Relaxed structures from a DFT study of cyclo[C(CHCH)CHCHCHCH] adsorbed on Al-terminated RuAl(100)

They can include metastable forms and reference structures, such as a clean host or a free molecule. Learned potentials proposed many of the starting structures, and made any amorphous part.

A slab (Al48C7H6Ru36), relaxed in rev-vdW-DF2 with the first 48 atoms held:
97
Lattice="10.7907 0 0 -4.1503 9.9606 0 0 0 25" pbc="T T F"
Al 0 0 6
Al 4.15 0.83 6
Al 8.3 1.66 6
Al 1.66 2.49 6
Al 5.81 3.32 6
Al -0.83 4.15 6
Al 3.32 4.98 6
Al 7.471 5.81 6
Al 0.83 6.64 6
Al 4.98 7.471 6
Al -1.66 8.3 6
Al 2.49 9.131 6
Ru 2.075 0.415 7.496
Ru 6.225 1.245 7.496
Ru -0.415 2.075 7.496
Ru 3.735 2.905 7.496
Ru 7.886 3.735 7.496
Ru 1.245 4.565 7.496
Ru 5.395 5.395 7.496
Ru -1.245 6.225 7.496
Ru 2.905 7.056 7.496
Ru 7.055 7.886 7.496
Ru 0.415 8.716 7.496
Ru 4.565 9.546 7.496
Al 0 0 8.993
Al 4.15 0.83 8.993
Al 8.3 1.66 8.993
Al 1.66 2.49 8.993
Al 5.81 3.32 8.993
Al -0.83 4.15 8.993
Al 3.32 4.98 8.993
Al 7.471 5.81 8.993
Al 0.83 6.64 8.993
Al 4.98 7.471 8.993
Al -1.66 8.3 8.993
Al 2.49 9.131 8.993
Ru 2.075 0.415 10.489
Ru 6.225 1.245 10.489
Ru -0.415 2.075 10.489
Ru 3.735 2.905 10.489
Ru 7.886 3.735 10.489
Ru 1.245 4.565 10.489
Ru 5.395 5.395 10.489
Ru -1.245 6.225 10.489
Ru 2.905 7.056 10.489
Ru 7.055 7.886 10.489
Ru 0.415 8.716 10.489
Ru 4.565 9.546 10.489
Al 0.015 0.016 11.972
Al 4.14 0.821 11.983
Al 8.293 1.677 11.975
Al 1.665 2.472 11.975
Al 5.816 3.337 11.987
Al -0.834 4.138 11.967
Al 3.342 4.988 11.98
Al 7.464 5.791 11.99
Al 0.842 6.65 11.97
Al 4.958 7.45 11.973
Al -1.652 8.313 11.981
Al 2.474 9.129 11.976
Ru 7.028 7.883 13.442
Ru 6.218 1.253 13.534
Ru -0.411 2.062 13.52
Ru 3.737 2.905 13.525
Ru 1.26 4.56 13.507
Ru -1.245 6.222 13.471
Ru 2.918 7.06 13.542
Ru 4.58 9.538 13.481
Ru 2.058 0.383 13.591
Ru 7.887 3.764 13.576
Ru 5.429 5.433 13.591
Ru 0.394 8.709 13.564
Al 4.142 0.827 14.816
Al 8.31 1.642 14.776
Al 1.655 2.483 14.794
Al 5.81 3.339 14.814
Al -0.813 4.15 14.773
Al 3.339 4.991 14.796
Al 0.822 6.628 14.778
Al 2.514 9.136 14.78
Al 4.998 7.52 14.934
Al -1.739 8.227 14.866
Al 6.603 9.933 14.89
Al 7.502 5.876 15.014
C -2.575 6.745 16.716
H -1.598 6.367 17.057
C 5.28 7.816 17.161
C 6.534 8.539 17.227
C -2.938 7.939 17.308
H 5.22 6.75 17.396
C 6.215 9.914 17.386
C 4.239 8.764 17.456
C 8.951 0.074 17.558
H 0.305 0.745 17.561
H 3.185 8.513 17.586
H 8.412 1.001 17.758
H -2.231 8.478 17.957

A slab (Al48C7H6Ru36), relaxed in rev-vdW-DF2 with the first 48 atoms held:
97
Lattice="10.7907 0 0 -4.1503 9.9606 0 0 0 25" pbc="T T F"
Al 0 0 6
Al 4.15 0.83 6
Al 8.3 1.66 6
Al 1.66 2.49 6
Al 5.81 3.32 6
Al -0.83 4.15 6
Al 3.32 4.98 6
Al 7.471 5.81 6
Al 0.83 6.64 6
Al 4.98 7.471 6
Al -1.66 8.3 6
Al 2.49 9.131 6
Ru 2.075 0.415 7.496
Ru 6.225 1.245 7.496
Ru -0.415 2.075 7.496
Ru 3.735 2.905 7.496
Ru 7.886 3.735 7.496
Ru 1.245 4.565 7.496
Ru 5.395 5.395 7.496
Ru -1.245 6.225 7.496
Ru 2.905 7.056 7.496
Ru 7.055 7.886 7.496
Ru 0.415 8.716 7.496
Ru 4.565 9.546 7.496
Al 0 0 8.993
Al 4.15 0.83 8.993
Al 8.3 1.66 8.993
Al 1.66 2.49 8.993
Al 5.81 3.32 8.993
Al -0.83 4.15 8.993
Al 3.32 4.98 8.993
Al 7.471 5.81 8.993
Al 0.83 6.64 8.993
Al 4.98 7.471 8.993
Al -1.66 8.3 8.993
Al 2.49 9.131 8.993
Ru 2.075 0.415 10.489
Ru 6.225 1.245 10.489
Ru -0.415 2.075 10.489
Ru 3.735 2.905 10.489
Ru 7.886 3.735 10.489
Ru 1.245 4.565 10.489
Ru 5.395 5.395 10.489
Ru -1.245 6.225 10.489
Ru 2.905 7.056 10.489
Ru 7.055 7.886 10.489
Ru 0.415 8.716 10.489
Ru 4.565 9.546 10.489
Al 0.009 0.005 11.968
Al 4.142 0.843 11.992
Al 8.301 1.668 11.973
Al 1.676 2.493 11.98
Al 5.812 3.325 11.992
Al -0.838 4.148 11.977
Al 3.326 4.964 11.993
Al 7.455 5.796 11.98
Al 0.82 6.645 11.966
Al 4.988 7.456 11.967
Al -1.658 8.306 11.969
Al 2.488 9.133 11.963
Ru 2.092 0.42 13.538
Ru 6.21 1.247 13.509
Ru -0.401 2.078 13.526
Ru 1.257 4.576 13.524
Ru -1.259 6.224 13.517
Ru 2.908 7.039 13.478
Ru 7.054 7.884 13.514
Ru 0.409 8.741 13.533
Ru 4.578 9.543 13.511
Ru 3.759 2.92 13.565
Ru 7.863 3.727 13.571
Ru 5.37 5.365 13.562
Al 2.5 9.104 14.747
Al 0.019 0.002 14.793
Al 8.296 1.647 14.771
Al 1.697 2.507 14.8
Al -0.817 4.156 14.788
Al 7.443 5.811 14.8
Al 0.832 6.658 14.764
Al 4.966 7.452 14.777
Al -1.663 8.301 14.791
Al 4.151 0.857 14.968
Al 5.773 3.293 14.981
Al 3.294 5.009 15.053
C 3.141 5.365 17.008
H 6.549 0.991 17.139
C 4.314 0.933 17.225
C 5.607 1.528 17.233
H 2.737 6.335 17.348
C 5.465 2.924 17.402
H -0.013 9.828 17.386
C 3.379 1.986 17.563
H 6.279 3.618 17.625
H 2.308 1.851 17.721
C 4.068 3.186 17.674
C 3.497 4.51 17.983
H 3.392 4.758 19.051

A slab (Al48C7H6Ru36), relaxed in rev-vdW-DF2 with the first 48 atoms held:
97
Lattice="10.7907 0 0 -4.1503 9.9606 0 0 0 25" pbc="T T F"
Al 0 0 6
Al 4.15 0.83 6
Al 8.3 1.66 6
Al 1.66 2.49 6
Al 5.81 3.32 6
Al -0.83 4.15 6
Al 3.32 4.98 6
Al 7.471 5.81 6
Al 0.83 6.64 6
Al 4.98 7.471 6
Al -1.66 8.3 6
Al 2.49 9.131 6
Ru 2.075 0.415 7.496
Ru 6.225 1.245 7.496
Ru -0.415 2.075 7.496
Ru 3.735 2.905 7.496
Ru 7.886 3.735 7.496
Ru 1.245 4.565 7.496
Ru 5.395 5.395 7.496
Ru -1.245 6.225 7.496
Ru 2.905 7.056 7.496
Ru 7.055 7.886 7.496
Ru 0.415 8.716 7.496
Ru 4.565 9.546 7.496
Al 0 0 8.993
Al 4.15 0.83 8.993
Al 8.3 1.66 8.993
Al 1.66 2.49 8.993
Al 5.81 3.32 8.993
Al -0.83 4.15 8.993
Al 3.32 4.98 8.993
Al 7.471 5.81 8.993
Al 0.83 6.64 8.993
Al 4.98 7.471 8.993
Al -1.66 8.3 8.993
Al 2.49 9.131 8.993
Ru 2.075 0.415 10.489
Ru 6.225 1.245 10.489
Ru -0.415 2.075 10.489
Ru 3.735 2.905 10.489
Ru 7.886 3.735 10.489
Ru 1.245 4.565 10.489
Ru 5.395 5.395 10.489
Ru -1.245 6.225 10.489
Ru 2.905 7.056 10.489
Ru 7.055 7.886 10.489
Ru 0.415 8.716 10.489
Ru 4.565 9.546 10.489
Al 4.153 0.834 11.983
Al 8.286 1.668 11.985
Al 1.673 2.486 11.971
Al 5.803 3.317 11.979
Al -0.835 4.156 11.969
Al 3.329 4.974 11.974
Al 7.459 5.816 11.998
Al 0.834 6.639 11.958
Al 4.996 7.469 11.976
Al -1.673 8.318 11.976
Al 2.491 9.139 11.967
Al -4.138 9.933 11.992
Ru -0.409 2.076 13.451
Ru 3.701 2.892 13.536
Ru 7.888 3.742 13.524
Ru 1.246 4.561 13.523
Ru -1.252 6.231 13.471
Ru 2.905 7.053 13.505
Ru 0.424 8.72 13.507
Ru 4.575 9.554 13.499
Ru 2.054 0.418 13.561
Ru 6.252 1.248 13.573
Ru 5.417 5.396 13.552
Ru 7.06 7.878 13.59
Al 4.147 0.823 14.798
Al 5.782 3.314 14.77
Al -0.831 4.153 14.826
Al 3.325 4.979 14.788
Al 0.806 6.635 14.761
Al 4.97 7.482 14.791
Al -1.644 8.286 14.796
Al 2.518 9.123 14.79
Al 10.747 0.032 14.941
Al 8.394 1.669 14.923
Al 1.576 2.491 14.867
Al 7.51 5.812 14.998
C 8.065 4.519 16.411
H 7.304 3.803 16.78
C -1.379 4.222 16.887
C 9.146 1.676 16.953
C 10.13 0.564 17.113
C -0.89 2.911 17.16
H -0.733 5.067 17.163
H 8.167 1.58 17.448
C 0.485 2.553 17.404
H 5.693 9.521 17.433
C 0.582 1.153 17.454
H 1.495 0.595 17.669
H 1.279 3.259 17.657
